Relaxed structures from a DFT study of an adlayer of NH on Co(0001)

They can include metastable forms and reference structures, such as a clean host or a free molecule. Learned potentials proposed many of the starting structures, and made any amorphous part.

A slab (Co64H16N16, net moment 79.6 μB), relaxed in rev-vdW-DF2 with the first 32 atoms held:
96
Lattice="9.913 0 0 -4.9565 8.5849 0 0 0 22.5" pbc="T T F"
Co 0 1.431 6
Co 2.478 1.431 6
Co 4.957 1.431 6
Co 7.435 1.431 6
Co -1.239 3.577 6
Co 1.239 3.577 6
Co 3.717 3.577 6
Co 6.196 3.577 6
Co -2.478 5.723 6
Co 0 5.723 6
Co 2.478 5.723 6
Co 4.957 5.723 6
Co -3.717 7.87 6
Co -1.239 7.87 6
Co 1.239 7.87 6
Co 3.717 7.87 6
Co 1.239 0.715 8.001
Co 3.717 0.715 8.001
Co 6.196 0.715 8.001
Co 8.674 0.715 8.001
Co 0 2.862 8.001
Co 2.478 2.862 8.001
Co 4.957 2.862 8.001
Co 7.435 2.862 8.001
Co -1.239 5.008 8.001
Co 1.239 5.008 8.001
Co 3.717 5.008 8.001
Co 6.196 5.008 8.001
Co -2.478 7.154 8.001
Co 0 7.154 8.001
Co 2.478 7.154 8.001
Co 4.957 7.154 8.001
Co -0.001 5.733 9.918
Co 2.464 1.43 10.011
Co 4.954 1.429 9.977
Co 7.445 1.43 10.011
Co -1.214 3.538 9.982
Co 1.214 3.538 9.981
Co 3.708 3.574 9.985
Co 6.203 3.573 9.984
Co -2.498 5.733 9.977
Co 2.496 5.734 9.977
Co 4.955 5.727 10.005
Co -3.723 7.879 10.032
Co -1.248 7.877 9.981
Co 1.245 7.878 9.981
Co 3.721 7.878 10.03
Co -0.002 1.452 10.076
Co -1.211 4.993 11.91
Co 1.208 4.995 11.91
Co 3.694 0.699 12.132
Co 6.215 0.699 12.133
Co 2.365 2.837 12.148
Co 7.545 2.836 12.149
Co 4.953 2.869 12.104
Co 3.7 4.99 12.147
Co 6.207 4.991 12.147
Co -0.001 7.119 12.076
Co 1.201 0.767 12.24
Co 8.71 0.769 12.241
Co -2.471 7.127 12.184
Co 2.469 7.128 12.183
Co 4.955 7.166 12.221
N 3.698 2.163 13.124
N 6.21 2.164 13.124
N -2.358 4.313 13.107
N 2.352 4.312 13.109
N -1.181 6.311 13.114
N 1.179 6.313 13.114
N -0.002 8.548 13.144
N 4.954 4.271 13.187
N 3.7 6.403 13.226
N 6.21 6.402 13.225
N -2.473 8.569 13.209
N 2.47 8.57 13.209
Co 0 3.358 13.259
N 4.955 8.583 13.286
N 1.271 2.158 13.42
N 8.639 2.161 13.422
H -2.189 4.364 14.131
H 2.184 4.362 14.132
H -1.06 6.091 14.122
H 1.06 6.095 14.123
H 3.713 2.181 14.161
H 6.195 2.182 14.16
H 4.954 4.243 14.22
H -0.003 8.502 14.176
H -2.42 8.562 14.244
H 2.417 8.562 14.244
H -0.001 0.006 14.319
H -3.677 6.37 14.258
H 3.673 6.371 14.258
H 1.658 1.998 14.37
H 8.252 1.998 14.371
N -0.001 4.196 14.83
H -0.034 3.568 15.663

A slab (Co64, net moment 104 μB), relaxed in rev-vdW-DF2 with the first 32 atoms held:
64
Lattice="9.913 0 0 -4.9565 8.5849 0 0 0 22.5" pbc="T T F"
Co 0 1.431 6
Co 2.478 1.431 6
Co 4.957 1.431 6
Co 7.435 1.431 6
Co -1.239 3.577 6
Co 1.239 3.577 6
Co 3.717 3.577 6
Co 6.196 3.577 6
Co -2.478 5.723 6
Co 0 5.723 6
Co 2.478 5.723 6
Co 4.957 5.723 6
Co -3.717 7.87 6
Co -1.239 7.87 6
Co 1.239 7.87 6
Co 3.717 7.87 6
Co 1.239 0.715 8.001
Co 3.717 0.715 8.001
Co 6.196 0.715 8.001
Co 8.674 0.715 8.001
Co 0 2.862 8.001
Co 2.478 2.862 8.001
Co 4.957 2.862 8.001
Co 7.435 2.862 8.001
Co -1.239 5.008 8.001
Co 1.239 5.008 8.001
Co 3.717 5.008 8.001
Co 6.196 5.008 8.001
Co -2.478 7.154 8.001
Co 0 7.154 8.001
Co 2.478 7.154 8.001
Co 4.957 7.154 8.001
Co 0.009 1.426 10.043
Co 2.487 1.426 10.04
Co 4.965 1.426 10.04
Co 7.443 1.426 10.043
Co -1.23 3.572 10.046
Co 1.247 3.572 10.043
Co 3.726 3.572 10.04
Co 6.205 3.572 10.043
Co -2.469 5.718 10.043
Co 0.008 5.718 10.043
Co 2.487 5.718 10.041
Co 4.965 5.718 10.041
Co -3.709 7.864 10.04
Co -1.231 7.864 10.04
Co 1.248 7.864 10.04
Co 3.726 7.865 10.041
Co 1.245 0.712 11.982
Co 3.723 0.712 11.983
Co 6.2 0.712 11.982
Co 8.679 0.711 11.984
Co 0.007 2.858 11.988
Co 2.485 2.858 11.982
Co 4.961 2.858 11.982
Co 7.439 2.858 11.988
Co -1.234 5.006 11.988
Co 1.246 5.006 11.984
Co 3.722 5.005 11.983
Co 6.199 5.006 11.984
Co -2.473 7.152 11.982
Co 0.006 7.152 11.982
Co 2.483 7.151 11.983
Co 4.962 7.151 11.983
